Relaxed structures from a DFT study of a regular Al-O bond near the interface of amorphous HfO2 on amorphous Al2O3

They can include metastable forms and reference structures, such as a clean host or a free molecule. Learned potentials proposed many of the starting structures, and made any amorphous part.

A reaction's end (Al52H2Hf40O159), relaxed in r2SCAN:
253
Lattice="11 0 0 0 11 0 0 0 23.3476" pbc="T T T"
Al 7.787 5.708 0.006
Al 3.309 7.165 0.042
O 0.78 4.503 0.142
Hf 0.058 6.542 0.267
Hf 1.204 9.523 0.295
Hf 4.713 2.279 0.47
O 9.679 3.063 0.511
O 3.771 5.453 0.527
O 7.08 7.224 0.639
O 2.492 0.102 0.758
Hf 8.168 1.845 0.846
O 1.743 7.619 1.14
Hf 8.032 8.907 1.13
Hf 4.482 9.99 1.058
O 10.005 8.164 1.178
O 4.393 7.842 1.373
O 8.516 10.968 1.499
O 7.491 4.944 1.597
O 1.054 1.933 1.658
O 6.293 9.796 1.846
Hf 5.34 5.83 1.889
O 5.062 3.764 1.963
O 10.206 5.6 2.01
O 4.471 1.164 2.063
Hf 0.098 3.725 2.147
O 0.964 9.759 2.402
O 7.086 1.794 2.659
Hf 2.372 0.715 2.818
O 3.53 9.952 2.84
O 1.655 4.391 3.05
Hf 2.845 8.035 3.11
Hf 10.652 8.33 3.153
O 8.431 9.03 3.194
Hf 8.449 5.241 3.33
O 3.868 6.301 3.326
Hf 7.355 10.893 3.388
O 9.551 3.45 3.528
O 6.599 6.448 3.5
Hf 5.287 2.643 3.679
O 1.144 7.142 3.696
O 3.473 1.855 4.165
O 9.4 6.942 4.185
O 7.092 3.971 4.361
O 8.945 0.538 4.503
O 1.229 0.868 4.464
O 4.503 4.252 4.599
Hf 2.583 5.173 4.603
Hf 7.444 7.919 4.747
O 6.338 9.738 4.749
O 3.144 8.428 5.045
O 10.757 9.143 4.99
Hf 8.382 2.498 5.051
O 6.432 1.549 5.16
Hf 10.744 0.094 5.499
O 1.88 3.524 5.576
Hf 5.703 5.545 5.662
O 7.726 6.059 5.789
O 5.72 7.571 5.86
Hf 4.601 9.272 6.015
O 4.14 0.249 6.071
Hf 2.603 1.639 6.111
O 10.034 5.078 6.123
O 1.31 6.059 6.054
Hf 10.505 7.179 6.09
O 10.262 2.074 6.188
O 8.565 8.599 6.232
O 3.801 5.811 6.514
O 1.395 0.02 6.843
O 8.083 3.168 6.911
O 4.31 2.808 6.98
Hf 0.618 4.141 7.02
Hf 5.622 1.229 7.178
O 0.888 8.209 7.327
O 9.876 10.62 7.421
O 7.698 0.817 7.515
O 6.264 4.999 7.542
Hf 8.405 5.104 7.495
Hf 2.538 6.959 7.648
Hf 7.894 9.829 7.582
O 5.85 10.106 7.676
O 1.577 2.438 7.839
O 9.581 6.914 7.866
O 3.683 8.694 7.852
Hf 9.395 1.798 8.083
O 10.047 3.807 8.422
O 1.472 5.35 8.412
Hf 0.625 9.934 8.368
O 3.837 0.786 8.644
Hf 4.829 4.04 8.595
O 5.961 2.369 8.905
O 4.089 5.907 9.302
O 10.973 0.825 9.371
O 8.371 9.238 9.37
Hf 4.266 9.933 9.417
Hf 2.194 1.658 9.604
O 8.357 5.482 9.55
O 3.152 3.52 9.693
O 2.105 10.343 9.751
O 2.203 7.324 9.94
Hf 9.414 7.333 9.867
O 10.967 8.691 9.928
O 8.827 2.187 9.998
O 5.78 8.457 10.013
Hf 2.154 5.247 10.299
O 5.853 10.957 10.396
Hf 9.563 4.054 10.518
O 0.751 3.799 10.555
O 5.6 3.997 10.78
Hf 5.597 1.909 10.857
Hf 4.524 7.138 10.862
O 10.518 6.057 11.01
Hf 7.23 9.608 11.063
O 3.716 1.49 11.227
O 3.631 8.962 11.235
Hf 10.177 0.841 11.285
Hf 1.513 8.893 11.344
O 8.36 7.873 11.499
O 1.273 1.453 11.578
O 8.236 0.27 11.769
Al 6.501 4.754 12.048
O 3.198 5.96 12.013
O 6.124 6.497 12.027
O 10.147 2.688 12.121
O 8.236 4.439 12.051
O 10.967 10.121 12.104
Al 0.853 3.177 12.216
Al 2.736 1.219 12.706
O 6.468 2.087 12.685
Al 10.732 6.283 12.768
O 1.105 7.459 12.835
Al 7.467 7.33 12.972
O 6.808 9.095 12.999
O 0.622 4.778 13.094
O 2.123 10.461 13.198
Al 8.116 1.335 13.322
O 2.244 2.927 13.332
O 4.238 0.659 13.643
O 9.056 6.343 13.567
Al 2.729 6.63 13.621
O 9.8 0.716 13.702
O 6.566 4.594 13.847
Al 0.331 10.67 13.858
Al 8.356 4.543 13.964
O 3.541 8.209 13.998
Al 5.622 1.559 14.178
Al 3.568 10.028 14.245
O 8.624 2.811 14.3
O 7.011 0.484 14.526
O 4.357 5.874 14.497
Al 1.52 4.107 14.648
O 6.743 7.299 14.742
Al 6.832 9.72 14.66
O 0.871 1.214 14.841
Al 10.218 2.118 14.902
Al 4.892 7.537 15.017
Al 5.377 4.616 15.125
O 1.928 5.861 15.06
O 10.834 9.644 15.218
O 10.841 3.805 15.339
O 5.18 9.513 15.303
O 5.228 2.805 15.386
O 8.231 9.176 15.6
O 8.424 5.197 15.789
O 3.066 10.809 15.768
O 2.425 3.224 15.943
Al 8.212 7.292 15.869
Al 2.208 1.365 15.973
O 9.983 7.076 16.198
O 9.675 1.215 16.328
Al 9.336 10.416 16.325
Al 10.249 5.175 16.42
Al 0.058 8.45 16.501
O 4.315 7.377 16.686
Al 2.27 6.274 16.794
O 5.864 4.894 16.872
Al 4.375 10.285 16.968
Al 5.516 2.398 17.15
O 1.631 7.939 17.154
O 5.271 0.734 17.337
Al 7.647 4.651 17.327
O 0.723 5.523 17.34
O 7.258 2.842 17.371
O 7.383 7.172 17.483
Al 8.534 1.653 17.564
O 10.334 9.687 17.634
O 8.025 10.978 17.589
O 2.447 1.58 17.683
Al 2.534 3.42 17.739
Al 5.636 7.621 17.808
O 9.596 4.359 17.92
O 3.201 5.192 17.865
O 5.565 9.34 18.038
O 2.994 10.08 18.193
O 4.402 3.172 18.384
Al 4.905 4.982 18.433
Al 2.141 8.669 18.687
Al 6.922 10.238 18.702
O 1.176 3.578 18.916
Al 0.158 5.091 19.022
Al 2.713 0.567 19.129
O 9.166 2.028 19.14
O 7.649 5.124 19.068
O 5.329 6.576 19.163
Al 8.064 6.964 19.25
Al 10.668 10.371 19.232
O 0.861 0.644 19.531
O 9.793 6.838 19.489
O 7.766 8.877 19.498
Al 8.851 3.83 19.582
O 0.697 9.009 19.675
O 1.164 6.271 19.948
O 3.089 7.933 19.944
O 6.758 0.429 20.078
O 2.761 2.008 20.215
Al 0.997 2.372 20.183
O 5.383 4.422 20.245
Al 4.011 3.203 20.37
O 10.31 4.215 20.536
Al 0.046 7.561 20.466
O 9.533 10.8 20.5
Al 8.306 1.278 20.559
O 3.805 10.665 20.553
Al 2.728 6.307 20.78
O 7.884 3.043 20.873
Al 5.768 6.074 20.961
O 7.298 6.983 20.959
H 1.197 0.121 21.078
O 3.012 4.521 21.111
Al 7.305 8.711 21.194
Al 4.057 8.829 21.154
Al 5.355 0.302 21.268
O 5.11 2.217 21.384
O 5.721 9.387 21.453
H 2.725 10.942 21.459
Al 6.414 3.473 21.643
O 4.371 6.959 21.704
O 1.775 0.035 21.876
O 0.47 2.389 21.905
O 0.09 8.103 22.171
O 8.39 0.998 22.34
Al 9.481 10.63 22.265
Al 10.395 3.857 22.362
O 6.439 5.089 22.379
O 1.967 6.347 22.415
O 8.367 9.276 22.478
O 9.454 5.535 22.722
O 3.198 8.96 22.778
Al 2.531 4.553 22.894
O 5.134 0.364 23.045
Al 1.412 1.468 23.246
O 2.863 2.768 23.192
O 6.621 2.725 23.311
O 10.845 10.93 23.274

A reaction's end (Al52H2Hf40O159), relaxed in r2SCAN:
253
Lattice="11 0 0 0 11 0 0 0 23.3476" pbc="T T T"
Al 7.764 5.704 0.01
Al 3.317 7.23 0.045
O 0.801 4.549 0.154
Hf 0.04 6.582 0.269
Hf 1.281 9.611 0.292
Hf 4.815 2.295 0.497
O 9.702 3.039 0.5
O 3.778 5.536 0.563
O 6.97 7.186 0.681
O 2.611 0.15 0.838
Hf 8.204 1.807 0.815
O 1.728 7.735 1.13
Hf 4.485 10.036 1.11
O 9.89 8.096 1.209
Hf 7.963 8.873 1.172
O 4.375 7.912 1.399
O 8.524 10.912 1.428
O 1.129 1.974 1.593
O 7.516 4.958 1.613
Hf 5.389 5.871 1.876
O 6.279 9.81 1.94
O 5.107 3.795 1.964
O 10.212 5.573 2.018
O 4.556 1.186 2.109
Hf 0.122 3.742 2.144
O 0.828 9.913 2.293
O 7.149 1.801 2.625
Hf 2.421 0.784 2.847
O 3.485 9.977 2.904
O 1.675 4.408 3.065
Hf 2.882 8.03 3.146
Hf 10.638 8.439 3.129
O 8.43 9.069 3.223
Hf 8.494 5.256 3.331
O 3.902 6.31 3.34
Hf 7.364 10.917 3.431
O 9.593 3.458 3.538
O 6.626 6.471 3.511
O 1.126 7.246 3.65
Hf 5.348 2.664 3.678
O 3.521 1.896 4.187
O 9.425 6.978 4.168
O 7.125 3.973 4.359
O 8.995 0.561 4.487
O 1.262 0.905 4.475
O 4.55 4.257 4.612
Hf 2.643 5.144 4.619
Hf 7.476 7.928 4.766
O 6.388 9.759 4.817
Hf 8.431 2.515 5.049
O 10.775 9.186 4.989
O 6.485 1.528 5.12
O 3.176 8.392 5.086
Hf 10.78 0.123 5.51
O 1.915 3.519 5.588
Hf 5.739 5.557 5.67
O 7.763 6.062 5.786
O 5.758 7.581 5.888
O 1.34 6.067 6.016
Hf 4.627 9.275 6.042
O 4.176 0.252 6.066
Hf 2.644 1.647 6.139
O 10.059 5.077 6.101
Hf 10.53 7.186 6.065
O 10.295 2.098 6.198
O 8.614 8.588 6.248
O 3.831 5.809 6.517
O 1.425 0.025 6.85
O 8.103 3.171 6.91
O 4.348 2.81 6.978
Hf 0.633 4.142 7.01
Hf 5.652 1.23 7.182
O 0.908 8.218 7.309
O 9.896 10.635 7.421
O 7.721 0.822 7.502
O 6.295 5.003 7.544
Hf 8.437 5.107 7.494
Hf 2.556 6.97 7.627
Hf 7.914 9.834 7.571
O 5.868 10.116 7.696
O 1.593 2.444 7.843
O 9.627 6.897 7.859
O 3.701 8.702 7.862
Hf 9.413 1.804 8.089
O 10.067 3.815 8.421
O 1.491 5.361 8.388
Hf 0.64 9.935 8.369
O 3.844 0.794 8.639
Hf 4.86 4.046 8.604
O 5.982 2.361 8.909
O 4.112 5.908 9.303
O 10.986 0.831 9.374
O 8.379 9.234 9.357
Hf 4.271 9.943 9.43
O 8.368 5.486 9.544
Hf 2.198 1.664 9.613
O 3.174 3.522 9.678
O 2.113 10.351 9.754
O 2.222 7.328 9.928
Hf 9.426 7.332 9.857
O 10.981 8.688 9.921
O 8.841 2.192 9.994
O 5.783 8.462 10.016
Hf 2.174 5.249 10.278
O 5.854 10.957 10.407
Hf 9.575 4.06 10.52
O 0.775 3.799 10.552
O 5.611 3.994 10.773
Hf 5.594 1.907 10.861
Hf 4.524 7.145 10.864
O 10.521 6.053 11.007
Hf 7.239 9.605 11.057
O 3.712 1.494 11.232
O 3.632 8.969 11.241
Hf 10.181 0.848 11.292
Hf 1.516 8.894 11.35
O 8.366 7.87 11.489
O 1.276 1.454 11.585
O 8.237 0.273 11.76
O 8.237 4.437 12.045
Al 6.503 4.754 12.045
O 3.193 5.954 12.001
O 6.127 6.495 12.02
O 10.158 2.703 12.115
O 10.966 10.118 12.098
Al 0.865 3.184 12.219
Al 2.732 1.213 12.715
O 6.46 2.076 12.687
Al 10.73 6.279 12.767
O 1.1 7.455 12.828
Al 7.47 7.328 12.965
O 6.815 9.091 12.99
O 0.626 4.779 13.1
O 2.114 10.453 13.201
Al 8.108 1.323 13.321
O 2.242 2.92 13.347
O 4.234 0.64 13.639
O 9.052 6.338 13.561
Al 2.719 6.612 13.615
O 9.806 0.722 13.68
O 6.561 4.581 13.841
Al 0.323 10.662 13.863
Al 8.352 4.535 13.962
O 3.525 8.194 13.984
Al 5.613 1.541 14.179
Al 3.561 10.013 14.246
O 8.617 2.801 14.291
O 7.005 0.468 14.521
O 4.348 5.858 14.47
Al 1.511 4.101 14.663
O 6.73 7.29 14.728
Al 6.815 9.703 14.658
O 0.859 1.202 14.859
Al 10.21 2.111 14.901
Al 4.876 7.522 15.003
Al 5.36 4.599 15.111
O 1.927 5.854 15.066
O 10.814 9.63 15.213
O 10.826 3.801 15.338
O 5.16 9.49 15.292
O 5.203 2.789 15.379
O 8.214 9.161 15.598
O 8.414 5.187 15.782
O 3.049 10.802 15.765
Al 8.191 7.282 15.867
Al 2.191 1.357 15.999
O 2.401 3.213 15.963
O 9.963 7.066 16.204
O 9.646 1.196 16.311
Al 9.315 10.397 16.335
Al 10.244 5.174 16.427
Al 0.037 8.441 16.505
O 4.269 7.336 16.667
Al 2.283 6.274 16.8
O 5.84 4.884 16.855
Al 4.325 10.291 16.983
Al 5.493 2.378 17.146
O 1.609 7.931 17.157
O 5.293 0.704 17.318
O 7.237 2.828 17.333
Al 7.621 4.631 17.3
O 0.725 5.514 17.344
Al 8.503 1.635 17.542
O 7.333 7.163 17.463
O 10.321 9.678 17.638
O 8 10.959 17.585
O 2.489 1.57 17.703
Al 2.527 3.406 17.76
Al 5.585 7.603 17.797
O 9.597 4.358 17.923
O 3.19 5.173 17.879
O 5.494 9.319 18.024
O 2.943 10.085 18.203
O 4.411 3.159 18.397
Al 4.899 4.962 18.431
Al 2.087 8.677 18.69
Al 6.845 10.247 18.669
O 1.172 3.562 18.942
Al 0.158 5.061 19.02
O 7.614 5.106 19.031
O 9.115 2.033 19.118
Al 2.644 0.551 19.183
O 5.287 6.563 19.16
Al 8.009 6.949 19.224
Al 10.657 10.39 19.239
O 0.799 0.692 19.459
O 9.731 6.858 19.48
O 7.652 8.854 19.477
Al 8.832 3.835 19.567
O 0.656 9.008 19.692
O 3.047 7.94 19.938
O 6.674 0.448 20.037
O 1.115 6.267 19.969
O 2.745 2.017 20.25
Al 0.979 2.334 20.204
O 5.373 4.415 20.259
Al 3.988 3.213 20.399
O 9.418 10.766 20.435
Al 8.224 1.291 20.506
O 10.276 4.217 20.54
Al 10.984 7.557 20.46
O 3.733 10.687 20.562
Al 2.689 6.336 20.78
O 7.858 3.052 20.857
O 7.248 6.932 20.943
Al 5.704 6.067 20.973
O 3.013 4.567 21.127
Al 3.982 8.887 21.131
Al 7.172 8.649 21.15
Al 5.3 0.31 21.267
O 5.093 2.232 21.428
O 5.647 9.407 21.42
H 2.525 0.04 21.544
Al 6.404 3.49 21.638
O 4.344 7.001 21.71
O 0.531 2.47 21.944
O 1.683 0.178 22.053
O 0.011 8.072 22.169
Al 9.201 10.505 22.152
H 0.206 0.132 22.269
O 8.264 0.955 22.286
Al 10.409 3.887 22.369
O 6.389 5.092 22.408
O 1.97 6.405 22.435
O 8.195 9.157 22.48
O 9.438 5.538 22.743
O 3.185 9.014 22.782
Al 2.56 4.646 22.913
O 10.655 10.789 23.04
O 5.184 0.364 23.069
Al 1.668 1.661 23.209
O 2.995 2.889 23.212
O 6.681 2.759 23.313

A reaction's end (Al52H2Hf40O159), relaxed in HSE06:
253
Lattice="11 0 0 0 11 0 0 0 23.3476" pbc="T T T"
Al 7.78 5.706 -0.001
Al 3.303 7.17 0.038
O 0.779 4.509 0.143
Hf 0.05 6.544 0.263
Hf 1.2 9.532 0.294
Hf 4.718 2.283 0.464
O 9.68 3.055 0.511
O 3.772 5.462 0.521
O 7.083 7.226 0.624
O 2.487 0.112 0.755
Hf 8.168 1.837 0.832
O 1.735 7.625 1.129
Hf 8.028 8.906 1.117
Hf 4.481 9.996 1.053
O 9.996 8.155 1.178
O 4.383 7.846 1.372
O 8.51 10.965 1.493
O 7.473 4.954 1.591
O 1.061 1.941 1.654
O 6.293 9.797 1.837
Hf 5.327 5.829 1.894
O 5.057 3.763 1.961
O 10.194 5.593 2.003
O 4.463 1.167 2.054
Hf 0.097 3.732 2.147
O 0.957 9.759 2.391
O 7.08 1.784 2.644
Hf 2.38 0.723 2.814
O 3.518 9.955 2.821
O 1.638 4.394 3.071
Hf 2.837 8.04 3.101
Hf 10.64 8.343 3.151
O 8.427 9.028 3.183
Hf 8.444 5.242 3.316
O 3.853 6.3 3.318
Hf 7.364 10.889 3.38
O 9.548 3.459 3.525
O 6.597 6.447 3.502
Hf 5.298 2.645 3.678
O 1.134 7.166 3.694
O 3.486 1.854 4.168
O 9.398 6.942 4.183
O 7.099 3.967 4.353
O 8.953 0.547 4.492
O 1.244 0.865 4.466
O 4.516 4.258 4.597
Hf 2.596 5.167 4.611
Hf 7.451 7.917 4.747
O 6.349 9.736 4.744
O 3.169 8.443 5.024
O 10.749 9.148 4.989
Hf 8.388 2.498 5.051
O 6.444 1.554 5.159
Hf 10.752 0.098 5.498
O 1.894 3.524 5.59
Hf 5.711 5.548 5.667
O 7.731 6.056 5.79
O 5.736 7.573 5.862
Hf 4.616 9.272 6.013
O 4.151 0.251 6.086
Hf 2.612 1.638 6.111
O 10.05 5.088 6.141
O 1.319 6.06 6.055
Hf 10.51 7.182 6.09
O 10.265 2.066 6.187
O 8.565 8.6 6.233
O 3.807 5.828 6.502
O 1.394 0.022 6.842
O 8.105 3.168 6.912
O 4.327 2.804 6.993
Hf 0.632 4.141 7.03
Hf 5.631 1.226 7.188
O 0.894 8.208 7.326
O 9.882 10.622 7.42
O 7.707 0.816 7.525
O 6.273 4.991 7.54
Hf 8.419 5.105 7.495
Hf 2.541 6.962 7.644
Hf 7.905 9.829 7.585
O 5.862 10.105 7.675
O 1.588 2.431 7.843
O 3.694 8.69 7.846
O 9.582 6.921 7.868
Hf 9.405 1.801 8.084
O 10.061 3.804 8.427
O 1.499 5.345 8.41
Hf 0.627 9.938 8.369
Hf 4.852 4.032 8.611
O 3.856 0.782 8.666
O 5.972 2.36 8.921
O 4.112 5.892 9.322
O 10.983 0.812 9.375
O 8.371 9.231 9.374
Hf 4.274 9.924 9.419
O 8.374 5.48 9.547
Hf 2.207 1.65 9.611
O 3.17 3.508 9.694
O 2.113 10.335 9.747
O 2.223 7.313 9.934
Hf 9.415 7.332 9.87
O 10.979 8.684 9.927
O 8.865 2.183 10.004
O 5.78 8.458 10.022
Hf 2.187 5.24 10.294
O 5.85 10.947 10.415
Hf 9.579 4.059 10.525
O 0.769 3.816 10.569
O 5.609 3.983 10.792
Hf 5.586 1.898 10.867
Hf 4.53 7.138 10.873
O 10.505 6.058 11.022
Hf 7.236 9.604 11.07
O 3.707 1.486 11.243
O 3.628 8.956 11.233
Hf 10.185 0.851 11.294
Hf 1.516 8.888 11.342
O 8.362 7.872 11.502
O 1.275 1.46 11.58
O 8.243 0.27 11.769
O 3.203 5.963 12.018
O 6.133 6.491 12.026
O 10.159 2.702 12.123
O 8.24 4.436 12.052
Al 6.51 4.749 12.051
O 10.98 10.123 12.107
Al 0.86 3.183 12.224
Al 2.729 1.219 12.721
O 6.464 2.075 12.691
Al 10.735 6.279 12.773
O 1.106 7.454 12.834
Al 7.473 7.323 12.974
O 6.817 9.087 13.001
O 0.627 4.78 13.107
O 2.124 10.468 13.214
Al 8.112 1.328 13.322
O 2.235 2.921 13.346
O 9.057 6.336 13.571
Al 2.727 6.628 13.626
O 4.233 0.663 13.655
O 9.807 0.725 13.687
O 6.57 4.596 13.847
Al 0.331 10.672 13.862
Al 8.359 4.54 13.962
O 3.536 8.209 14.004
Al 5.623 1.552 14.185
O 8.621 2.807 14.293
Al 3.567 10.031 14.256
O 7.011 0.472 14.522
O 4.361 5.877 14.497
Al 1.511 4.103 14.658
O 6.744 7.305 14.744
Al 6.83 9.707 14.661
O 0.861 1.21 14.856
Al 10.212 2.116 14.898
Al 4.888 7.538 15.02
Al 5.381 4.619 15.123
O 1.931 5.855 15.065
O 10.821 9.646 15.218
O 10.83 3.805 15.341
O 5.175 9.515 15.299
O 5.231 2.809 15.382
O 8.226 9.174 15.608
O 8.42 5.196 15.793
O 3.065 10.814 15.776
Al 8.208 7.291 15.873
Al 2.201 1.366 15.979
O 2.414 3.218 15.951
O 9.977 7.078 16.2
O 9.653 1.212 16.317
Al 9.33 10.415 16.326
Al 10.238 5.173 16.423
Al 0.049 8.453 16.501
O 4.324 7.377 16.688
Al 2.251 6.268 16.797
O 5.859 4.887 16.872
Al 4.373 10.295 16.972
Al 5.511 2.408 17.146
O 1.623 7.938 17.154
O 5.267 0.744 17.331
Al 7.641 4.653 17.33
O 0.709 5.523 17.342
O 7.252 2.845 17.37
O 7.38 7.163 17.485
Al 8.521 1.651 17.559
O 10.338 9.697 17.631
O 8.023 10.976 17.592
O 2.435 1.579 17.688
Al 2.529 3.417 17.744
Al 5.639 7.624 17.808
O 9.59 4.36 17.924
O 3.19 5.191 17.859
O 5.563 9.345 18.031
O 2.99 10.083 18.198
O 4.393 3.178 18.378
Al 4.892 4.987 18.424
Al 2.133 8.672 18.686
Al 6.919 10.236 18.701
O 1.171 3.582 18.918
Al 0.148 5.091 19.025
Al 2.705 0.569 19.133
O 9.157 2.024 19.131
O 7.646 5.12 19.069
O 5.32 6.576 19.157
Al 10.667 10.377 19.229
Al 8.059 6.956 19.251
O 0.858 0.647 19.545
O 9.787 6.829 19.495
O 7.754 8.87 19.492
Al 8.846 3.824 19.576
O 0.685 9.006 19.669
O 1.158 6.27 19.949
O 3.075 7.938 19.948
O 6.749 0.424 20.076
O 2.759 2.016 20.209
Al 0.996 2.381 20.186
O 5.374 4.424 20.237
Al 4.005 3.212 20.368
Al 8.296 1.274 20.547
O 10.305 4.199 20.537
Al 0.041 7.557 20.462
O 9.52 10.797 20.485
O 3.793 10.67 20.554
Al 2.723 6.313 20.781
O 7.874 3.034 20.857
Al 5.759 6.073 20.952
O 7.285 6.985 20.951
H 1.196 0.142 21.088
O 3.009 4.53 21.111
Al 7.289 8.71 21.183
Al 4.046 8.834 21.151
Al 5.345 0.302 21.261
O 5.102 2.225 21.382
O 5.709 9.39 21.442
H 2.715 10.954 21.466
Al 6.412 3.473 21.631
O 4.363 6.963 21.696
O 1.774 0.053 21.88
O 0.481 2.397 21.911
O 0.078 8.089 22.165
Al 9.469 10.623 22.246
O 8.39 0.997 22.327
Al 10.394 3.856 22.367
O 6.44 5.088 22.362
O 1.964 6.35 22.414
O 8.351 9.278 22.465
O 9.449 5.525 22.723
O 3.197 8.966 22.778
Al 2.53 4.564 22.89
O 5.129 0.369 23.037
Al 1.433 1.492 23.247
O 2.87 2.782 23.19
O 6.622 2.725 23.3
O 10.827 10.905 23.256
